Relaxed structures: AuAgBr5

Biaxial strain was applied to AuAgBr5 in the (100) plane. Positive strain is tensile. Indices refer to the conventional cell of the ordered crystal (C2/m). The atoms and the rest of the lattice relaxed, so that the only stress is the imposed one.

AuAgBr5 (C2/m), unstable to distortion according to a learned potential, relaxed in r2SCAN+D3(BJ) (VASP):
{"group": "C2/m", "cell": {"a": 11.959, "b": 5.145, "c": 7.779, "beta": 111.51}, "sites": [["Ag", "2a", 0, 0, 0], ["Au", "2c", 0, 0, 0.5], ["Br", "2b", 0, 0.5, 0], ["Br", "4i", 0.1463, 0, 0.3487], ["Br", "4i", 0.1692, 0, 0.7968]]}

AuAgBr5 (C2/m), unstable to distortion according to a learned potential, relaxed in rev-vdW-DF2 (VASP):
{"group": "C2/m", "cell": {"a": 11.709, "b": 5.209, "c": 7.795, "beta": 111.17}, "sites": [["Ag", "2a", 0, 0, 0], ["Au", "2c", 0, 0, 0.5], ["Br", "2b", 0, 0.5, 0], ["Br", "4i", 0.1517, 0, 0.3487], ["Br", "4i", 0.172, 0, 0.7997]]}

AuAgBr5 (C2/m), -1.6% biaxial strain in the (100) plane, relaxed in r2SCAN+D3(BJ) (VASP):
{"group": "C2/m", "cell": {"a": 12.081, "b": 5.063, "c": 7.656, "beta": 111.12}, "sites": [["Ag", "2a", 0, 0, 0], ["Au", "2c", 0, 0, 0.5], ["Br", "2b", 0, 0.5, 0], ["Br", "4i", 0.1468, 0, 0.3494], ["Br", "4i", 0.1681, 0, 0.7984]]}

AuAgBr5 (C2/m), -1.6% biaxial strain in the (100) plane, relaxed in rev-vdW-DF2 (VASP):
{"group": "C2/m", "cell": {"a": 11.867, "b": 5.126, "c": 7.668, "beta": 110.84}, "sites": [["Ag", "2a", 0, 0, 0], ["Au", "2c", 0, 0, 0.5], ["Br", "2b", 0, 0.5, 0], ["Br", "4i", 0.1515, 0, 0.3493], ["Br", "4i", 0.171, 0, 0.801]]}

AuAgBr5 (C2/m), -0.8% biaxial strain in the (100) plane, relaxed in r2SCAN+D3(BJ) (VASP):
{"group": "C2/m", "cell": {"a": 12.017, "b": 5.104, "c": 7.718, "beta": 111.31}, "sites": [["Ag", "2a", 0, 0, 0], ["Au", "2c", 0, 0, 0.5], ["Br", "2b", 0, 0.5, 0], ["Br", "4i", 0.1466, 0, 0.349], ["Br", "4i", 0.1687, 0, 0.7976]]}

AuAgBr5 (C2/m), -0.8% biaxial strain in the (100) plane, relaxed in rev-vdW-DF2 (VASP):
{"group": "C2/m", "cell": {"a": 11.786, "b": 5.167, "c": 7.73, "beta": 110.99}, "sites": [["Ag", "2a", 0, 0, 0], ["Au", "2c", 0, 0, 0.5], ["Br", "2b", 0, 0.5, 0], ["Br", "4i", 0.1516, 0, 0.349], ["Br", "4i", 0.1714, 0, 0.8003]]}

AuAgBr5 (C2/m), +0.8% biaxial strain in the (100) plane, relaxed in r2SCAN+D3(BJ) (VASP):
{"group": "C2/m", "cell": {"a": 11.9, "b": 5.187, "c": 7.843, "beta": 111.71}, "sites": [["Ag", "2a", 0, 0, 0], ["Au", "2c", 0, 0, 0.5], ["Br", "2b", 0, 0.5, 0], ["Br", "4i", 0.146, 0, 0.3483], ["Br", "4i", 0.1699, 0, 0.7959]]}

AuAgBr5 (C2/m), +0.8% biaxial strain in the (100) plane, relaxed in rev-vdW-DF2 (VASP):
{"group": "C2/m", "cell": {"a": 11.634, "b": 5.251, "c": 7.856, "beta": 111.34}, "sites": [["Ag", "2a", 0, 0, 0], ["Au", "2c", 0, 0, 0.5], ["Br", "2b", 0, 0.5, 0], ["Br", "4i", 0.1518, 0, 0.3485], ["Br", "4i", 0.1725, 0, 0.7992]]}

AuAgBr5 (C2/m), +1.6% biaxial strain in the (100) plane, relaxed in r2SCAN+D3(BJ) (VASP):
{"group": "C2/m", "cell": {"a": 11.845, "b": 5.228, "c": 7.905, "beta": 111.93}, "sites": [["Ag", "2a", 0, 0, 0], ["Au", "2c", 0, 0, 0.5], ["Br", "2b", 0, 0.5, 0], ["Br", "4i", 0.1457, 0, 0.3479], ["Br", "4i", 0.1706, 0, 0.7951]]}

AuAgBr5 (C2/m), +1.6% biaxial strain in the (100) plane, relaxed in rev-vdW-DF2 (VASP):
{"group": "C2/m", "cell": {"a": 11.565, "b": 5.292, "c": 7.918, "beta": 111.55}, "sites": [["Ag", "2a", 0, 0, 0], ["Au", "2c", 0, 0, 0.5], ["Br", "2b", 0, 0.5, 0], ["Br", "4i", 0.1519, 0, 0.3484], ["Br", "4i", 0.1732, 0, 0.7987]]}

AuAgBr5 (C2/m), +1.6% biaxial strain in the (100) plane, other dimensions held, relaxed in r2SCAN+D3(BJ) (VASP):
{"group": "C2/m", "cell": {"a": 11.982, "b": 5.228, "c": 7.905, "beta": 111.78}, "sites": [["Ag", "2a", 0, 0, 0], ["Au", "2c", 0, 0, 0.5], ["Br", "2b", 0, 0.5, 0], ["Br", "4i", 0.1438, 0, 0.347], ["Br", "4i", 0.1692, 0, 0.7936]]}

AuAgBr5 (C2/m), +1.6% biaxial strain in the (100) plane, other dimensions held, relaxed in rev-vdW-DF2 (VASP):
{"group": "C2/m", "cell": {"a": 11.743, "b": 5.292, "c": 7.918, "beta": 111.58}, "sites": [["Ag", "2a", 0, 0, 0], ["Au", "2c", 0, 0, 0.5], ["Br", "2b", 0, 0.5, 0], ["Br", "4i", 0.1492, 0, 0.3477], ["Br", "4i", 0.1718, 0, 0.7974]]}
